Relaxed structures from a DFT study of these cases:
- trihydrido(trimethylamine)aluminium adsorbed on methylated amorphous SiO2 (a model of SiOCH), with 2.8 Si-CH3 and 1.4 OH per nm²
- the reaction O-H* + AlH3(NMe3) → O-AlH2(NMe3)* + H2 (AlH3(NMe3) = trihydrido(trimethylamine)aluminium) on methylated amorphous SiO2 (a model of SiOCH), with 2.8 Si-CH3 and 1.4 OH per nm²
- the reaction AlH3(NMe3) → AlH3* + NMe3 (AlH3(NMe3) = trihydrido(trimethylamine)aluminium) on methylated amorphous SiO2 (a model of SiOCH), with 2.8 Si-CH3 and 1.4 OH per nm²

They can include metastable forms and reference structures, such as a clean host or a free molecule. Learned potentials proposed many of the starting structures, and made any amorphous part.

A slab (AlC7H30NO56Si29), relaxed in r2SCAN+rVV10 with the first 34 atoms held:
124
Lattice="12.0481 0 0 -0.1842 12.0409 0 0 0 30" pbc="T T F"
H 6.495 8.504 6
H 1.397 2.37 6.221
H 5.891 4.253 6.189
H 11.44 11.547 6.236
O 0.269 11.59 6.618
O 0.771 2.226 6.933
O 8.161 3.645 7.092
H 10.634 4.226 7.212
Si 6.606 3.958 7.436
Si 6.571 8.685 7.449
Si 0.771 0.764 7.654
O 7.192 10.182 7.744
H 2.94 4.14 7.884
Si 9.444 3.98 8.027
O 5.941 2.668 8.148
O 7.549 7.546 8.092
O 5.076 8.57 8.086
O 2.237 0.405 8.21
O 6.488 5.182 8.481
O 9.145 0.083 8.704
O 11.695 0.874 8.784
O 9.067 5.368 8.81
O 3.884 10.753 8.875
O 9.703 2.679 8.951
Si 7.654 6.183 8.968
Si 7.948 10.878 9
Si 3.326 0.06 9.346
Si 10.2 1.178 9.301
Si 4.285 9.267 9.312
O 8.806 9.659 9.647
O 2.968 8.441 9.835
O 6.863 11.426 10.101
O 5.329 9.28 10.562
O 2.308 11.819 10.685
Si 3.013 4.296 9.33
O 3.012 5.892 9.464
O 4.473 1.163 9.662
Si 5.366 2.515 9.669
O 4.381 3.745 9.99
O 1.8 3.596 10.148
O 7.31 6.462 10.518
Si 2.85 7.021 10.575
O 6.538 2.635 10.804
O 10.322 1.085 10.904
Si 9.201 9.486 11.214
O 1.406 6.79 11.282
O 11.726 3.255 11.539
O 10.677 10.032 11.489
O 4.136 7.029 11.579
Si 1.296 3.309 11.664
O 9.02 7.972 11.72
Si 7.089 11.47 11.714
Si 10.467 2.327 11.935
O 9.041 3.155 11.876
Si 4.971 8.397 11.915
Si 7.575 2.418 12.035
Si 7.678 7.093 11.952
Si 2.003 0.292 12.133
O 7.924 0.852 12.056
O 8.172 10.354 12.097
O 1.968 1.925 12.212
O 0.315 11.829 12.335
O 6.409 7.962 12.518
O 1.684 4.571 12.639
Si 1.157 6.116 12.742
O 5.858 11.269 12.743
Si 11.422 10.616 12.798
O 3.978 9.243 12.865
O 8.014 5.972 13.041
O 0.255 9.359 13.313
O 2.733 11.609 13.261
O 10.768 1.817 13.421
O 11.698 6.131 13.352
O 7.057 2.77 13.531
H 9.208 3.882 13.744
O 1.932 7.168 13.729
O 10.4 11.25 13.898
Si 3.358 10.275 13.951
Si 1.136 8.468 14.34
Si 5.956 11.26 14.409
Si 10.319 0.719 14.529
O 9.179 4.281 14.624
Si 8.511 5.772 14.579
H 7.059 9.13 14.726
H 8.269 10.407 14.705
O 8.747 1.011 14.796
O 6.199 0.742 14.925
Si 7.363 1.871 14.9
Si 11.313 6.461 14.937
O 2.271 9.484 14.876
O 9.725 6.802 14.978
O 4.528 10.709 14.95
C 7.271 10.15 15.051
H 6.242 5.464 15.441
O 0.079 7.834 15.395
H 11.484 4.129 15.688
C 7.109 6.057 15.731
H 6.824 7.111 15.692
O 11.166 0.872 15.856
C 11.853 5.092 16.041
H 0.896 5.054 16.08
H 7.252 10.175 16.144
H 0.713 11.008 16.283
H 10.491 10.229 16.426
C 7.226 2.776 16.488
H 6.296 3.343 16.544
H 8.065 3.438 16.677
H 7.366 5.82 16.764
H 11.494 5.241 17.062
H 7.203 2.019 17.275
C 0.829 10.863 17.355
H 1.173 9.842 17.547
C 10.582 10.125 17.507
Al 11.154 0.937 17.59
H 10.906 9.105 17.732
H 1.56 11.578 17.731
H 9.619 10.323 17.976
N 11.574 11.1 18.012
H 0.27 1.821 18.225
H 9.698 0.968 18.253
C 11.714 10.957 19.474
H 0.004 9.948 19.726
H 0.392 11.685 19.835
H 10.751 11.147 19.947

A slab (AlC7H30NO56Si29), relaxed in r2SCAN+rVV10 with the first 34 atoms held:
124
Lattice="12.0481 0 0 -0.1842 12.0409 0 0 0 30" pbc="T T F"
H 6.495 8.504 6
H 1.397 2.37 6.221
H 5.891 4.253 6.189
H 11.44 11.547 6.236
O 0.269 11.59 6.618
O 0.771 2.226 6.933
O 8.161 3.645 7.092
H 10.634 4.226 7.212
Si 6.606 3.958 7.436
Si 6.571 8.685 7.449
Si 0.771 0.764 7.654
O 7.192 10.182 7.744
H 2.94 4.14 7.884
Si 9.444 3.98 8.027
O 5.941 2.668 8.148
O 7.549 7.546 8.092
O 5.076 8.57 8.086
O 2.237 0.405 8.21
O 6.488 5.182 8.481
O 9.145 0.083 8.704
O 11.695 0.874 8.784
O 9.067 5.368 8.81
O 3.884 10.753 8.875
O 9.703 2.679 8.951
Si 7.654 6.183 8.968
Si 7.948 10.878 9
Si 3.326 0.06 9.346
Si 10.2 1.178 9.301
Si 4.285 9.267 9.312
O 8.806 9.659 9.647
O 2.968 8.441 9.835
O 6.863 11.426 10.101
O 5.329 9.28 10.562
O 2.308 11.819 10.685
Si 3.013 4.296 9.33
O 3.015 5.892 9.464
O 4.473 1.163 9.662
Si 5.367 2.515 9.67
O 4.381 3.744 9.99
O 1.799 3.599 10.15
O 7.307 6.464 10.517
Si 2.85 7.022 10.575
O 6.535 2.633 10.808
O 10.321 1.084 10.903
Si 9.199 9.484 11.214
O 1.406 6.79 11.28
O 11.725 3.251 11.541
O 10.675 10.033 11.488
O 4.134 7.03 11.581
Si 1.294 3.312 11.665
O 9.019 7.97 11.72
Si 7.089 11.47 11.715
Si 10.464 2.324 11.935
O 9.04 3.154 11.872
Si 4.971 8.397 11.915
Si 7.576 2.416 12.037
Si 7.676 7.091 11.952
Si 2.001 0.296 12.129
O 7.926 0.85 12.057
O 8.169 10.351 12.098
O 1.971 1.929 12.214
O 0.31 11.838 12.329
O 6.409 7.963 12.518
O 1.681 4.574 12.641
Si 1.154 6.12 12.742
O 5.859 11.272 12.747
Si 11.425 10.618 12.793
O 3.979 9.247 12.865
O 8.004 5.965 13.037
O 11.693 6.139 13.343
O 0.276 9.368 13.291
O 2.726 11.613 13.264
O 10.757 1.813 13.422
O 7.064 2.763 13.537
H 9.219 3.883 13.745
O 1.931 7.17 13.729
Si 3.355 10.276 13.948
O 10.408 11.246 13.899
Si 1.135 8.474 14.334
Si 5.958 11.259 14.412
Si 10.326 0.71 14.535
O 9.174 4.279 14.626
Si 8.506 5.77 14.575
H 7.038 9.124 14.74
H 8.265 10.385 14.705
O 8.753 0.995 14.808
O 6.201 0.741 14.934
Si 7.374 1.863 14.904
Si 11.305 6.474 14.929
O 2.27 9.488 14.878
O 9.715 6.807 14.959
O 4.521 10.719 14.95
C 7.266 10.143 15.057
H 6.234 5.47 15.437
O 0.067 7.851 15.38
H 11.474 4.148 15.702
C 7.109 6.05 15.734
H 6.835 7.107 15.716
H 1.703 0.171 15.819
O 11.19 0.882 15.845
C 11.853 5.114 16.034
H 0.896 5.07 16.056
H 7.258 10.176 16.149
H -0.094 10.472 16.373
C 7.254 2.765 16.496
H 6.344 3.363 16.554
H 8.113 3.403 16.686
C 2.065 0.172 16.846
H 7.369 5.792 16.76
H 2.72 11.519 16.936
H 2.387 1.18 17.108
H 11.514 5.274 17.06
H 7.203 2.006 17.28
H 1.131 9.739 17.438
C 0.306 10.454 17.386
Al 11.482 1.064 17.544
N 0.775 11.81 17.745
H 0.111 2.444 17.968
H 11.561 10.158 18.071
H 10.353 0.433 18.484
C 1.244 11.824 19.144
H 2.069 11.118 19.274
H 1.765 0.787 19.397
H 0.42 11.546 19.801

A slab (AlC4H23O56Si29), relaxed in r2SCAN+rVV10 with the first 34 atoms held:
113
Lattice="12.0481 0 0 -0.1842 12.0409 0 0 0 30" pbc="T T F"
H 6.495 8.504 6
H 1.397 2.37 6.221
H 5.891 4.253 6.189
H 11.44 11.547 6.236
O 0.269 11.59 6.618
O 0.771 2.226 6.933
O 8.161 3.645 7.092
H 10.634 4.226 7.212
Si 6.606 3.958 7.436
Si 6.571 8.685 7.449
Si 0.771 0.764 7.654
O 7.192 10.182 7.744
H 2.94 4.14 7.884
Si 9.444 3.98 8.027
O 5.941 2.668 8.148
O 7.549 7.546 8.092
O 5.076 8.57 8.086
O 2.237 0.405 8.21
O 6.488 5.182 8.481
O 9.145 0.083 8.704
O 11.695 0.874 8.784
O 9.067 5.368 8.81
O 3.884 10.753 8.875
O 9.703 2.679 8.951
Si 7.654 6.183 8.968
Si 7.948 10.878 9
Si 3.326 0.06 9.346
Si 10.2 1.178 9.301
Si 4.285 9.267 9.312
O 8.806 9.659 9.647
O 2.968 8.441 9.835
O 6.863 11.426 10.101
O 5.329 9.28 10.562
O 2.308 11.819 10.685
Si 3.012 4.295 9.333
O 3 5.89 9.479
O 4.473 1.164 9.662
Si 5.369 2.515 9.673
O 4.382 3.745 9.989
O 1.799 3.598 10.156
O 7.304 6.467 10.515
Si 2.856 7.026 10.586
O 6.537 2.631 10.815
O 10.331 1.085 10.904
Si 9.211 9.474 11.205
O 1.421 6.809 11.318
O 10.701 10.006 11.442
O 11.723 3.261 11.552
O 4.142 7.034 11.586
Si 1.293 3.31 11.67
O 9.023 7.963 11.718
Si 7.1 11.46 11.716
Si 10.47 2.321 11.943
O 9.046 3.147 11.879
Si 4.972 8.407 11.92
Si 7.58 2.411 12.044
Si 7.671 7.095 11.951
Si 2.016 0.292 12.137
O 7.929 0.845 12.06
O 8.196 10.353 12.089
O 1.96 1.924 12.214
O 0.339 11.798 12.348
O 6.412 7.977 12.517
O 1.682 4.571 12.651
Si 1.17 6.116 12.765
Si 11.428 10.585 12.761
O 5.88 11.24 12.751
O 3.965 9.247 12.863
O 7.984 5.966 13.037
O 0.243 9.308 13.274
O 2.772 11.636 13.256
O 10.78 1.799 13.426
O 11.71 6.153 13.373
O 7.088 2.76 13.549
H 9.205 3.896 13.749
O 1.929 7.154 13.784
O 10.365 11.208 13.822
Si 3.376 10.298 13.953
Si 1.16 8.494 14.316
Si 5.99 11.232 14.42
Si 10.335 0.658 14.493
O 9.21 4.317 14.619
Si 8.493 5.787 14.574
H 7.073 9.099 14.736
H 8.298 10.36 14.723
O 8.791 1.001 14.818
O 6.24 0.718 14.923
Si 7.397 1.851 14.914
Si 11.272 6.455 14.937
O 9.707 6.842 14.922
O 2.258 9.525 14.858
O 4.553 10.696 14.953
C 7.296 10.116 15.063
O 0.063 7.884 15.411
H 6.248 5.46 15.486
H 6.827 7.11 15.733
O 11.265 0.767 15.801
H 11.48 4.176 15.804
C 7.119 6.058 15.754
H 0.883 5.144 16.135
C 11.839 5.161 16.099
H 7.278 10.136 16.155
H 11.323 11.96 16.214
C 7.267 2.759 16.499
H 11.467 10.311 16.518
H 6.345 3.338 16.555
H 8.115 3.41 16.688
H 7.408 5.82 16.779
H 11.479 5.375 17.108
Al 11.738 8.833 17.107
H 7.226 2.004 17.288
H 10.462 8.021 17.598
H 1.069 8.674 17.876

A slab (AlC7H32NO56Si29), relaxed in r2SCAN+rVV10 with the first 34 atoms held:
126
Lattice="12.0481 0 0 -0.1842 12.0409 0 0 0 30" pbc="T T F"
H 6.495 8.504 6
H 1.397 2.37 6.221
H 5.891 4.253 6.189
H 11.44 11.547 6.236
O 0.269 11.59 6.618
O 0.771 2.226 6.933
O 8.161 3.645 7.092
H 10.634 4.226 7.212
Si 6.606 3.958 7.436
Si 6.571 8.685 7.449
Si 0.771 0.764 7.654
O 7.192 10.182 7.744
H 2.94 4.14 7.884
Si 9.444 3.98 8.027
O 5.941 2.668 8.148
O 7.549 7.546 8.092
O 5.076 8.57 8.086
O 2.237 0.405 8.21
O 6.488 5.182 8.481
O 9.145 0.083 8.704
O 11.695 0.874 8.784
O 9.067 5.368 8.81
O 3.884 10.753 8.875
O 9.703 2.679 8.951
Si 7.654 6.183 8.968
Si 7.948 10.878 9
Si 3.326 0.06 9.346
Si 10.2 1.178 9.301
Si 4.285 9.267 9.312
O 8.806 9.659 9.647
O 2.968 8.441 9.835
O 6.863 11.426 10.101
O 5.329 9.28 10.562
O 2.308 11.819 10.685
Si 3.019 4.298 9.332
O 3.021 5.893 9.467
O 4.474 1.163 9.663
Si 5.37 2.512 9.672
O 4.387 3.743 9.991
O 1.806 3.604 10.159
O 7.301 6.464 10.514
Si 2.852 7.023 10.579
O 6.538 2.619 10.815
O 10.326 1.086 10.903
Si 9.203 9.474 11.21
O 1.41 6.787 11.285
O 11.729 3.254 11.546
O 10.686 10.015 11.459
O 4.135 7.034 11.586
Si 1.298 3.319 11.673
O 9.02 7.96 11.717
Si 7.098 11.465 11.714
Si 10.47 2.325 11.936
O 9.044 3.152 11.876
Si 4.972 8.4 11.917
Si 7.584 2.406 12.042
Si 7.674 7.087 11.951
Si 1.998 0.297 12.127
O 7.945 0.842 12.064
O 8.173 10.341 12.093
O 1.971 1.932 12.223
O 0.305 11.843 12.319
O 6.411 7.965 12.517
O 1.678 4.577 12.655
O 5.867 11.28 12.748
Si 1.15 6.128 12.752
Si 11.431 10.606 12.764
O 3.988 9.254 12.871
O 7.989 5.952 13.029
O 11.685 6.148 13.337
O 0.296 9.373 13.265
O 2.727 11.617 13.257
O 10.764 1.812 13.426
O 7.076 2.744 13.546
H 9.227 3.898 13.746
O 1.925 7.177 13.74
O 10.372 11.227 13.835
Si 3.351 10.281 13.95
Si 1.129 8.488 14.339
Si 5.968 11.251 14.412
Si 10.336 0.67 14.5
O 9.157 4.28 14.631
Si 8.49 5.774 14.573
H 7.05 9.11 14.687
H 8.269 10.374 14.735
O 8.796 1.015 14.857
Si 7.399 1.865 14.921
Si 11.285 6.502 14.92
O 9.693 6.822 14.932
O 2.268 9.5 14.88
O 4.519 10.742 14.946
O 6.239 0.727 14.954
C 7.261 10.117 15.048
H 3.351 1.393 15.26
H 1.609 1.752 15.386
H 6.216 5.476 15.43
O 0.038 7.88 15.362
H 11.486 4.176 15.674
C 7.09 6.057 15.727
H 6.813 7.113 15.702
O 11.301 0.666 15.78
C 2.586 1.918 15.839
H 2.804 2.986 15.849
C 11.827 5.147 16.03
H 0.868 5.134 16.104
H 7.222 10.108 16.14
H 11.388 1.382 16.445
C 7.258 2.781 16.504
H 6.359 3.397 16.537
H 8.123 3.406 16.706
H 2.818 11.443 16.724
H 1.085 11.867 16.742
H 7.345 5.807 16.757
H 11.448 5.286 17.045
H 4.653 1.046 17.232
N 2.568 1.414 17.233
C 2.041 12.012 17.241
H 7.178 2.034 17.297
H 11.909 2.287 17.565
C 3.913 1.591 17.825
H 4.161 2.652 17.839
H 1.872 3.931 18.267
H 1.968 11.674 18.274
Al 1.263 2.456 18.36
H 3.905 1.213 18.847
H 1.33 1.682 19.754
